Relaxed crystal structures

PdBe3B (P213), relaxed in r2SCAN:
{"group": "P2_13", "cell": {"a": 5.707}, "sites": [["Pd", "4a", 0.6705, 0.6705, 0.6705], ["B", "4a", 0.0203, 0.0203, 0.0203], ["Be", "12b", 0.1345, 0.2119, 0.4622]]}

PdBe3B (R3m), relaxed in r2SCAN:
{"group": "R3m", "cell": {"a": 4.355, "c": 8.974}, "sites": [["Pd", "3a", 0, 0, 0], ["B", "3a", 0, 0, 0.61], ["Be", "9b", 0.4994, 0.5006, 0.1087]]}

Pd2Be6B (Fm-3m), relaxed in r2SCAN:
{"group": "Fm-3m", "cell": {"a": 6.994}, "sites": [["Pd", "8c", 0.25, 0.25, 0.25], ["B", "4a", 0, 0, 0], ["Be", "24e", 0.2649, 0, 0]]}

PdBe3B2 (Imm2), relaxed in r2SCAN:
{"group": "Imm2", "cell": {"a": 4.19, "b": 4.451, "c": 5.431}, "sites": [["Pd", "2a", 0, 0, 0], ["Be", "2b", 0, 0.5, 0.1829], ["B", "4c", 0.2978, 0, 0.3492], ["Be", "4d", 0, 0.2384, 0.5732]]}

LuPdB (P63/mmc), relaxed in r2SCAN:
{"group": "P6_3/mmc", "cell": {"a": 3.775, "c": 7.694}, "sites": [["Lu", "2a", 0, 0, 0], ["Pd", "2c", "1/3", "2/3", 0.25], ["B", "2d", "1/3", "2/3", 0.75]]}

LiPdB (F-43m), relaxed in r2SCAN:
{"group": "F-43m", "cell": {"a": 5.136}, "sites": [["Pd", "4a", 0, 0, 0], ["Li", "4b", 0.5, 0.5, 0.5], ["B", "4c", 0.25, 0.25, 0.25]]}

ScPdB (F-43m), relaxed in r2SCAN:
{"group": "F-43m", "cell": {"a": 5.607}, "sites": [["Pd", "4a", 0, 0, 0], ["Sc", "4b", 0.5, 0.5, 0.5], ["B", "4c", 0.25, 0.25, 0.25]]}

ZrPdB (F-43m), relaxed in r2SCAN:
{"group": "F-43m", "cell": {"a": 5.651}, "sites": [["Pd", "4a", 0, 0, 0], ["Zr", "4b", 0.5, 0.5, 0.5], ["B", "4c", 0.25, 0.25, 0.25]]}

Pd2Be5B (R3m), relaxed in r2SCAN:
{"group": "R3m", "cell": {"a": 3.791, "c": 18.434}, "sites": [["Pd", "3a", 0, 0, 0], ["B", "3a", 0, 0, 0.1214], ["Be", "3a", 0, 0, 0.2378], ["Be", "3a", 0, 0, 0.3617], ["Pd", "3a", 0, 0, 0.4885], ["Be", "3a", 0, 0, 0.6169], ["Be", "3a", 0, 0, 0.7453], ["Be", "3a", 0, 0, 0.8724]]}
